Relaxed structures from a DFT study of the reaction Br* + H* → HBr (ligand's removal by adsorbed hydrogen; following HBr → Br* + H*) on bare Mo(110)

They can include metastable forms and reference structures, such as a clean host or a free molecule. Learned potentials proposed many of the starting structures, and made any amorphous part.

A slab (BrHMo64), relaxed in r2SCAN+rVV10 with the first 32 atoms held:
66
Lattice="10.8912 0 0 -3.6304 10.2683 0 0 0 22.5" pbc="T T F"
Mo 0.908 1.284 6
Mo 3.63 1.284 6
Mo 6.353 1.284 6
Mo 9.076 1.284 6
Mo 0 3.851 6
Mo 2.723 3.851 6
Mo 5.446 3.851 6
Mo 8.168 3.851 6
Mo -0.908 6.418 6
Mo 1.815 6.418 6
Mo 4.538 6.418 6
Mo 7.261 6.418 6
Mo -1.815 8.985 6
Mo 0.908 8.985 6
Mo 3.63 8.985 6
Mo 6.353 8.985 6
Mo 0 0 8.223
Mo 2.723 0 8.223
Mo 5.446 0 8.223
Mo 8.168 0 8.223
Mo -0.908 2.567 8.223
Mo 1.815 2.567 8.223
Mo 4.538 2.567 8.223
Mo 7.261 2.567 8.223
Mo -1.815 5.134 8.223
Mo 0.908 5.134 8.223
Mo 3.63 5.134 8.223
Mo 6.353 5.134 8.223
Mo -2.723 7.701 8.223
Mo 0 7.701 8.223
Mo 2.723 7.701 8.223
Mo 5.446 7.701 8.223
Mo 3.63 1.264 10.443
Mo 9.076 1.285 10.448
Mo -0.002 3.857 10.442
Mo 1.817 6.415 10.447
Mo 7.276 6.425 10.439
Mo 3.629 8.982 10.444
Mo 0.907 1.287 10.46
Mo 6.352 1.284 10.458
Mo 2.73 3.848 10.472
Mo 5.447 3.852 10.465
Mo 8.167 3.854 10.454
Mo -0.907 6.418 10.452
Mo 4.545 6.411 10.467
Mo -1.813 8.98 10.454
Mo 0.909 8.981 10.451
Mo 6.353 8.984 10.458
Mo 0.001 0.002 12.584
Mo 4.583 2.536 12.643
Mo 7.321 2.517 12.592
Mo -0.91 2.571 12.591
Mo 1.773 2.576 12.582
Mo 0.91 5.124 12.591
Mo 6.379 5.109 12.608
Mo 9.062 5.132 12.584
Mo 3.557 5.186 12.629
Mo -2.709 7.708 12.58
Mo 0.007 7.707 12.583
Mo 2.737 7.697 12.589
Mo 5.448 7.711 12.573
Mo -0.887 10.259 12.604
Mo 1.845 10.263 12.584
Mo 4.542 10.263 12.595
H 3.087 1.657 13.67
Br 4.925 4.277 14.704

A slab (BrHMo64), relaxed in r2SCAN+rVV10 with the first 32 atoms held:
66
Lattice="10.8912 0 0 -3.6304 10.2683 0 0 0 22.5" pbc="T T F"
Mo 0.908 1.284 6
Mo 3.63 1.284 6
Mo 6.353 1.284 6
Mo 9.076 1.284 6
Mo 0 3.851 6
Mo 2.723 3.851 6
Mo 5.446 3.851 6
Mo 8.168 3.851 6
Mo -0.908 6.418 6
Mo 1.815 6.418 6
Mo 4.538 6.418 6
Mo 7.261 6.418 6
Mo -1.815 8.985 6
Mo 0.908 8.985 6
Mo 3.63 8.985 6
Mo 6.353 8.985 6
Mo 0 0 8.223
Mo 2.723 0 8.223
Mo 5.446 0 8.223
Mo 8.168 0 8.223
Mo -0.908 2.567 8.223
Mo 1.815 2.567 8.223
Mo 4.538 2.567 8.223
Mo 7.261 2.567 8.223
Mo -1.815 5.134 8.223
Mo 0.908 5.134 8.223
Mo 3.63 5.134 8.223
Mo 6.353 5.134 8.223
Mo -2.723 7.701 8.223
Mo 0 7.701 8.223
Mo 2.723 7.701 8.223
Mo 5.446 7.701 8.223
Mo 6.356 1.277 10.441
Mo 8.168 3.849 10.448
Mo 2.724 3.869 10.442
Mo -0.907 6.421 10.444
Mo 0.907 8.987 10.447
Mo 6.338 8.978 10.439
Mo 0.907 1.283 10.465
Mo 3.625 1.285 10.471
Mo 9.078 1.28 10.455
Mo 5.446 3.847 10.46
Mo 0.001 3.851 10.457
Mo 1.814 6.42 10.451
Mo 4.536 6.423 10.455
Mo 7.261 6.419 10.458
Mo -1.822 8.991 10.467
Mo 3.631 8.985 10.452
Mo 5.444 0.01 12.59
Mo 8.182 0.001 12.584
Mo 10.864 0.025 12.607
Mo 1.771 2.595 12.643
Mo 4.579 2.558 12.581
Mo 7.263 2.563 12.591
Mo 9.923 2.616 12.592
Mo 0.878 5.141 12.582
Mo 3.612 5.144 12.605
Mo 6.351 5.132 12.584
Mo 9.071 5.138 12.595
Mo -0.014 7.704 12.59
Mo 2.715 7.695 12.583
Mo 5.433 7.694 12.58
Mo 8.166 7.689 12.573
Mo -0.833 10.214 12.629
H 3.265 3.477 13.668
Br 1.428 0.855 14.703

A slab (BrHMo64), relaxed in r2SCAN+rVV10 with the first 32 atoms held:
66
Lattice="10.8912 0 0 -3.6304 10.2683 0 0 0 22.5" pbc="T T F"
Mo 0.908 1.284 6
Mo 3.63 1.284 6
Mo 6.353 1.284 6
Mo 9.076 1.284 6
Mo 0 3.851 6
Mo 2.723 3.851 6
Mo 5.446 3.851 6
Mo 8.168 3.851 6
Mo -0.908 6.418 6
Mo 1.815 6.418 6
Mo 4.538 6.418 6
Mo 7.261 6.418 6
Mo -1.815 8.985 6
Mo 0.908 8.985 6
Mo 3.63 8.985 6
Mo 6.353 8.985 6
Mo 0 0 8.223
Mo 2.723 0 8.223
Mo 5.446 0 8.223
Mo 8.168 0 8.223
Mo -0.908 2.567 8.223
Mo 1.815 2.567 8.223
Mo 4.538 2.567 8.223
Mo 7.261 2.567 8.223
Mo -1.815 5.134 8.223
Mo 0.908 5.134 8.223
Mo 3.63 5.134 8.223
Mo 6.353 5.134 8.223
Mo -2.723 7.701 8.223
Mo 0 7.701 8.223
Mo 2.723 7.701 8.223
Mo 5.446 7.701 8.223
Mo 0.89 1.273 10.438
Mo 8.166 3.848 10.447
Mo 4.544 6.437 10.434
Mo 0.913 8.985 10.448
Mo 3.634 8.982 10.446
Mo 3.625 1.292 10.472
Mo 6.35 1.283 10.455
Mo 9.075 1.282 10.453
Mo 0.001 3.85 10.455
Mo 2.726 3.849 10.461
Mo 5.437 3.859 10.462
Mo -0.905 6.416 10.452
Mo 1.82 6.417 10.455
Mo 7.263 6.415 10.458
Mo -1.819 8.984 10.452
Mo 6.353 8.984 10.458
Mo 0.005 0.004 12.589
Mo 8.165 0.004 12.582
Mo -0.902 2.571 12.59
Mo 1.758 2.6 12.603
Mo 7.252 2.571 12.586
Mo 3.615 5.142 12.603
Mo 6.363 5.13 12.575
Mo 9.072 5.129 12.593
Mo 0.845 5.184 12.599
Mo -2.728 7.714 12.582
Mo 0.014 7.697 12.586
Mo 2.721 7.696 12.584
Mo 5.444 7.698 12.58
Mo 1.833 10.249 12.595
Mo -0.926 10.263 12.592
Mo 4.588 2.546 12.667
H 4.185 0.84 13.707
Br 3.172 3.543 14.706

A slab (BrHMo64), relaxed in r2SCAN+rVV10 with the first 32 atoms held:
66
Lattice="10.8912 0 0 -3.6304 10.2683 0 0 0 22.5" pbc="T T F"
Mo 0.908 1.284 6
Mo 3.63 1.284 6
Mo 6.353 1.284 6
Mo 9.076 1.284 6
Mo 0 3.851 6
Mo 2.723 3.851 6
Mo 5.446 3.851 6
Mo 8.168 3.851 6
Mo -0.908 6.418 6
Mo 1.815 6.418 6
Mo 4.538 6.418 6
Mo 7.261 6.418 6
Mo -1.815 8.985 6
Mo 0.908 8.985 6
Mo 3.63 8.985 6
Mo 6.353 8.985 6
Mo 0 0 8.223
Mo 2.723 0 8.223
Mo 5.446 0 8.223
Mo 8.168 0 8.223
Mo -0.908 2.567 8.223
Mo 1.815 2.567 8.223
Mo 4.538 2.567 8.223
Mo 7.261 2.567 8.223
Mo -1.815 5.134 8.223
Mo 0.908 5.134 8.223
Mo 3.63 5.134 8.223
Mo 6.353 5.134 8.223
Mo -2.723 7.701 8.223
Mo 0 7.701 8.223
Mo 2.723 7.701 8.223
Mo 5.446 7.701 8.223
Mo 6.357 1.284 10.441
Mo 8.171 3.847 10.446
Mo 2.736 3.861 10.44
Mo -0.911 6.417 10.445
Mo 0.907 8.986 10.448
Mo 6.351 8.966 10.44
Mo 0.9 1.285 10.461
Mo 3.631 1.287 10.46
Mo 9.083 1.281 10.467
Mo 0.002 3.844 10.466
Mo 5.446 3.849 10.454
Mo 1.811 6.421 10.457
Mo 4.536 6.423 10.456
Mo 7.26 6.416 10.453
Mo -1.82 8.987 10.456
Mo 3.631 8.987 10.459
Mo 5.445 0.006 12.594
Mo 4.551 2.547 12.595
Mo 1.82 2.566 12.638
Mo 7.26 2.56 12.587
Mo 9.919 2.619 12.635
Mo -1.813 5.135 12.591
Mo 3.613 5.142 12.602
Mo 6.361 5.124 12.577
Mo 0.876 5.166 12.573
Mo -2.729 7.718 12.588
Mo -0.01 7.706 12.593
Mo 2.723 7.687 12.59
Mo 5.441 7.691 12.581
Mo -0.838 10.224 12.587
Mo -3.599 10.257 12.608
Mo 4.524 10.264 12.571
H 3.269 3.463 13.705
Br 0.337 1.645 14.712
